Relaxed structures from a DFT study of SiH4 adsorbed on Si(100)-(2×1), with one OH and one H on each dimer, and every OH on the same side of the row

They can include metastable forms and reference structures, such as a clean host or a free molecule. Learned potentials proposed many of the starting structures, and made any amorphous part.

A slab (H28O4Si57), relaxed in r2SCAN+rVV10 with the first 32 atoms held:
89
Lattice="10.8715 0 0 0 10.8715 0 0 0 28" pbc="T T F"
H 0.806 0.806 5.006
H 6.239 0.804 5
H 1.912 1.912 5.006
H 7.35 1.914 5
H 3.524 3.524 5.006
H 8.957 3.522 5
H 4.63 4.63 5.006
H 10.068 4.632 5
H 0.804 6.239 5
H 6.242 6.242 5.006
H 7.348 7.348 5.006
H 1.914 7.35 5
H 3.522 8.957 5
H 8.959 8.959 5.006
H 4.632 10.068 5
H 10.066 10.066 5.006
Si 0 0 5.928
Si 5.436 0 5.928
Si 2.718 2.718 5.928
Si 8.154 2.718 5.928
Si 0 5.436 5.928
Si 5.436 5.436 5.928
Si 2.718 8.154 5.928
Si 8.154 8.154 5.928
Si 4.077 1.359 7.287
Si 9.513 1.359 7.287
Si 1.359 4.077 7.287
Si 6.795 4.077 7.287
Si 4.077 6.795 7.287
Si 9.513 6.795 7.287
Si 1.359 9.513 7.287
Si 6.795 9.513 7.287
Si 8.13 0.022 8.643
Si 5.452 2.694 8.644
Si 10.851 2.743 8.644
Si 8.181 5.417 8.643
Si 2.693 5.458 8.644
Si 0.019 8.127 8.644
Si 5.414 8.177 8.643
Si 2.741 10.856 8.644
Si 1.364 1.369 9.926
Si 4.065 4.069 9.925
Si 6.802 6.8 9.918
Si 9.506 9.505 9.921
Si 6.791 1.358 10.077
Si 9.522 4.085 10.081
Si 1.354 6.789 10.082
Si 4.078 9.517 10.076
Si 5.458 5.413 11.215
Si 0.019 10.849 11.22
Si 2.71 2.724 11.273
Si 8.154 8.151 11.259
Si 8.16 2.718 11.459
Si 0.009 5.431 11.503
Si 2.719 8.152 11.463
Si 5.438 10.869 11.482
Si 9.589 1.274 12.672
Si 4.012 1.424 12.734
Si 6.738 4.138 12.717
Si 4.157 6.707 12.669
Si 9.447 6.865 12.743
Si 1.297 9.574 12.725
Si 1.424 4.008 12.793
Si 6.856 9.443 12.751
Si 2.219 0.494 13.941
Si 4.951 3.213 13.936
Si 3.263 4.945 13.949
Si 7.646 5.935 13.937
Si 5.912 7.623 13.931
Si 10.362 8.675 13.937
Si 8.658 10.392 13.939
Si 0.472 2.17 13.951
H 2.577 0.122 15.344
H 5.323 2.857 15.338
H 0.078 5.583 15.332
H 7.984 5.563 15.343
H 10.724 8.343 15.349
O 10.713 2.421 15.474
O 2.897 5.43 15.501
O 5.305 7.93 15.457
O 8.202 10.846 15.472
H 3.46 6.134 15.846
H 8.756 0.653 15.874
H 5.847 8.474 16.037
H 0.37 2.93 16.099
Si 0.236 5.675 16.802
H 1.11 6.799 17.199
H 0.799 4.399 17.321
H 9.768 5.86 17.416

A slab (H28O4Si57), relaxed in r2SCAN+rVV10 with the first 32 atoms held:
89
Lattice="10.8715 0 0 0 10.8715 0 0 0 28" pbc="T T F"
H 0.806 0.806 5.006
H 6.239 0.804 5
H 1.912 1.912 5.006
H 7.35 1.914 5
H 3.524 3.524 5.006
H 8.957 3.522 5
H 4.63 4.63 5.006
H 10.068 4.632 5
H 0.804 6.239 5
H 6.242 6.242 5.006
H 7.348 7.348 5.006
H 1.914 7.35 5
H 3.522 8.957 5
H 8.959 8.959 5.006
H 4.632 10.068 5
H 10.066 10.066 5.006
Si 0 0 5.928
Si 5.436 0 5.928
Si 2.718 2.718 5.928
Si 8.154 2.718 5.928
Si 0 5.436 5.928
Si 5.436 5.436 5.928
Si 2.718 8.154 5.928
Si 8.154 8.154 5.928
Si 4.077 1.359 7.287
Si 9.513 1.359 7.287
Si 1.359 4.077 7.287
Si 6.795 4.077 7.287
Si 4.077 6.795 7.287
Si 9.513 6.795 7.287
Si 1.359 9.513 7.287
Si 6.795 9.513 7.287
Si 8.131 0.025 8.643
Si 5.46 2.701 8.644
Si 10.847 2.74 8.644
Si 8.171 5.412 8.644
Si 2.698 5.459 8.644
Si 0.027 8.134 8.643
Si 5.412 8.175 8.645
Si 2.737 10.846 8.643
Si 1.352 1.352 9.918
Si 4.082 4.084 9.926
Si 6.785 6.787 9.925
Si 9.518 9.518 9.917
Si 6.798 1.366 10.079
Si 9.508 4.075 10.079
Si 1.366 6.8 10.08
Si 4.074 9.509 10.08
Si 2.735 2.695 11.221
Si 8.174 8.135 11.219
Si 5.434 5.435 11.271
Si 0.001 10.868 11.254
Si 5.438 0 11.465
Si 8.155 2.718 11.49
Si 0.005 5.434 11.463
Si 2.726 8.149 11.493
Si 9.579 1.287 12.748
Si 4.014 1.421 12.724
Si 1.434 3.987 12.677
Si 6.728 4.144 12.75
Si 9.454 6.859 12.718
Si 6.875 9.428 12.676
Si 1.295 9.582 12.734
Si 4.142 6.723 12.774
Si 2.219 0.507 13.941
Si 0.51 2.226 13.944
Si 4.926 3.213 13.949
Si 3.183 4.902 13.95
Si 7.667 5.945 13.944
Si 5.961 7.67 13.95
Si 10.37 8.653 13.937
Si 8.636 10.344 13.934
H 2.589 0.145 15.343
H 5.28 2.817 15.346
H 8.071 5.59 15.337
H 10.724 8.283 15.342
O 0.042 2.676 15.476
O 2.536 5.206 15.456
O 5.534 8.167 15.484
O 8.039 10.667 15.46
H 6.072 8.886 15.836
H 0.585 3.361 15.881
H 8.579 0.359 16.022
H 3.035 5.784 16.044
H 5.547 5.369 16.243
Si 5.338 5.93 17.598
H 4.027 6.629 17.629
H 6.425 6.864 17.961
H 5.29 4.812 18.573
